Relaxed structures: CoPdSb2

Films of CoPdSb2 with (10-10) faces were cut to different thicknesses. Each has the bulk's composition, and bare surfaces. The in-plane lattice was held at the bulk's, and all atoms relaxed.

The (10-10) surface of CoPdSb2 (P-3m1), 6.8 Å film, relaxed in r2SCAN:
8
Lattice="3.9755 0 0 0 5.3881 0 0 0 18.7017" pbc="T T F"
Sb 0 1.197 6.616
Pd 1.988 2.721 7.742
Co 1.988 0.11 7.79
Sb 0 4.202 8.638
Sb 1.988 1.186 10.064
Co 0 5.278 10.912
Pd 0 2.667 10.959
Sb 1.988 4.191 12.085

The (10-10) surface of CoPdSb2 (P-3m1), 6.8 Å film, relaxed in PBEsol:
8
Lattice="3.9508 0 0 0 5.3433 0 0 0 18.7017" pbc="T T F"
Sb 0 1.162 6.628
Pd 1.975 2.688 7.717
Co 1.975 0.088 7.8
Sb 0 4.133 8.662
Sb 1.975 1.21 10.04
Co 0 5.255 10.901
Pd 0 2.655 10.984
Sb 1.975 4.181 12.074

The (10-10) surface of CoPdSb2 (P-3m1), 6.8 Å film, relaxed in r2SCAN+rVV10:
8
Lattice="3.9604 0 0 0 5.3639 0 0 0 18.7017" pbc="T T F"
Sb 0 1.19 6.612
Pd 1.98 2.709 7.742
Co 1.98 0.104 7.787
Sb 0 4.18 8.65
Sb 1.98 1.184 10.052
Co 0 5.26 10.915
Pd 0 2.655 10.96
Sb 1.98 4.174 12.09

The (10-10) surface of CoPdSb2 (P-3m1), 10.3 Å film, relaxed in r2SCAN:
12
Lattice="3.9755 0 0 0 5.3881 0 0 0 22.1227" pbc="T T F"
Sb 0 1.28 6.603
Co 1.988 0.163 7.73
Pd 1.988 2.79 7.775
Sb 0 4.308 8.673
Sb 1.988 1.198 9.974
Co 0 0 11.061
Pd 0 2.694 11.061
Sb 1.988 4.19 12.149
Sb 0 1.08 13.45
Pd 1.988 2.598 14.348
Co 1.988 5.225 14.393
Sb 0 4.108 15.52

The (10-10) surface of CoPdSb2 (P-3m1), 10.3 Å film, relaxed in PBEsol:
12
Lattice="3.9508 0 0 0 5.3433 0 0 0 22.1227" pbc="T T F"
Sb 0 1.229 6.625
Co 1.975 0.119 7.754
Pd 1.975 2.738 7.763
Sb 0 4.224 8.705
Sb 1.975 1.195 9.97
Co 0 0 11.061
Pd 0 2.672 11.061
Sb 1.975 4.149 12.152
Sb 0 1.119 13.418
Pd 1.975 2.605 14.36
Co 1.975 5.224 14.368
Sb 0 4.114 15.498

The (10-10) surface of CoPdSb2 (P-3m1), 10.3 Å film, relaxed in r2SCAN+rVV10:
12
Lattice="3.9604 0 0 0 5.3639 0 0 0 22.1227" pbc="T T F"
Sb 0 1.268 6.607
Co 1.98 0.152 7.736
Pd 1.98 2.772 7.781
Sb 0 4.28 8.688
Sb 1.98 1.192 9.973
Co 0 0 11.061
Pd 0 2.682 11.061
Sb 1.98 4.172 12.149
Sb 0 1.084 13.435
Pd 1.98 2.592 14.342
Co 1.98 5.212 14.387
Sb 0 4.096 15.516

The (10-10) surface of CoPdSb2 (P-3m1), 13.7 Å film, relaxed in r2SCAN:
16
Lattice="3.9755 0 0 0 5.3881 0 0 0 25.5437" pbc="T T F"
Sb 0 1.236 6.574
Co 1.988 0.145 7.739
Pd 1.988 2.777 7.718
Sb 0 4.265 8.676
Sb 1.988 1.234 9.954
Co 0 0.023 11.028
Pd 0 2.739 11.093
Sb 1.988 4.251 12.204
Sb 0 1.137 13.34
Pd 1.988 2.649 14.45
Co 1.988 5.365 14.516
Sb 0 4.154 15.589
Sb 1.988 1.123 16.868
Pd 0 2.611 17.826
Co 0 5.243 17.805
Sb 1.988 4.152 18.97

The (10-10) surface of CoPdSb2 (P-3m1), 13.7 Å film, relaxed in PBEsol:
16
Lattice="3.9508 0 0 0 5.3433 0 0 0 25.5437" pbc="T T F"
Sb 0 1.201 6.61
Pd 1.975 2.733 7.723
Co 1.975 0.11 7.769
Sb 0 4.193 8.714
Sb 1.975 1.227 9.962
Co 0 0.014 11.041
Pd 0 2.708 11.101
Sb 1.975 4.201 12.208
Sb 0 1.142 13.336
Pd 1.975 2.635 14.443
Co 1.975 5.329 14.503
Sb 0 4.116 15.582
Sb 1.975 1.15 16.83
Pd 0 2.61 17.82
Co 0 5.233 17.775
Sb 1.975 4.143 18.934

The (10-10) surface of CoPdSb2 (P-3m1), 13.7 Å film, relaxed in r2SCAN+rVV10:
16
Lattice="3.9604 0 0 0 5.3639 0 0 0 25.5437" pbc="T T F"
Sb 0 1.224 6.584
Pd 1.98 2.759 7.73
Co 1.98 0.134 7.75
Sb 0 4.237 8.696
Sb 1.98 1.227 9.96
Co 0 0.021 11.034
Pd 0 2.723 11.097
Sb 1.98 4.228 12.206
Sb 0 1.136 13.338
Pd 1.98 2.64 14.446
Co 1.98 5.343 14.509
Sb 0 4.137 15.584
Sb 1.98 1.127 16.847
Pd 0 2.605 17.813
Co 0 5.23 17.793
Sb 1.98 4.14 18.96

The (10-10) surface of CoPdSb2 (P-3m1), 17.1 Å film, relaxed in r2SCAN:
20
Lattice="3.9755 0 0 0 5.3881 0 0 0 28.9647" pbc="T T F"
Sb 0 1.226 6.574
Co 1.988 0.13 7.729
Pd 1.988 2.759 7.719
Sb 0 4.26 8.66
Sb 1.988 1.211 9.95
Co 0 0.008 11.038
Pd 0 2.727 11.067
Sb 1.988 4.235 12.198
Sb 0 1.162 13.34
Co 1.988 0 14.482
Pd 1.988 2.694 14.482
Sb 0 4.226 15.625
Sb 1.988 1.153 16.767
Pd 0 2.662 17.898
Co 0 5.381 17.927
Sb 1.988 4.177 19.014
Sb 0 1.129 20.305
Pd 1.988 2.629 21.246
Co 1.988 5.258 21.235
Sb 0 4.162 22.391

The (10-10) surface of CoPdSb2 (P-3m1), 17.1 Å film, relaxed in PBEsol:
20
Lattice="3.9508 0 0 0 5.3433 0 0 0 28.9647" pbc="T T F"
Sb 0 1.188 6.62
Pd 1.975 2.713 7.733
Co 1.975 0.095 7.773
Sb 0 4.184 8.709
Sb 1.975 1.206 9.97
Co 0 0 11.063
Pd 0 2.697 11.083
Sb 1.975 4.183 12.211
Sb 0 1.166 13.346
Co 1.975 0 14.482
Pd 1.975 2.672 14.482
Sb 0 4.177 15.619
Sb 1.975 1.161 16.754
Co 0 0 17.902
Pd 0 2.647 17.882
Sb 1.975 4.138 18.994
Sb 0 1.16 20.256
Pd 1.975 2.63 21.232
Co 1.975 5.249 21.191
Sb 0 4.155 22.344

The (10-10) surface of CoPdSb2 (P-3m1), 17.1 Å film, relaxed in r2SCAN+rVV10:
20
Lattice="3.9604 0 0 0 5.3639 0 0 0 28.9647" pbc="T T F"
Sb 0 1.215 6.591
Co 1.98 0.121 7.748
Pd 1.98 2.742 7.738
Sb 0 4.233 8.686
Sb 1.98 1.205 9.963
Co 0 0.006 11.051
Pd 0 2.712 11.077
Sb 1.98 4.212 12.206
Sb 0 1.16 13.344
Co 1.98 0 14.482
Pd 1.98 2.682 14.482
Sb 0 4.204 15.621
Sb 1.98 1.152 16.759
Pd 0 2.652 17.887
Co 0 5.358 17.914
Sb 1.98 4.159 19.002
Sb 0 1.131 20.279
Pd 1.98 2.621 21.227
Co 1.98 5.243 21.217
Sb 0 4.149 22.374
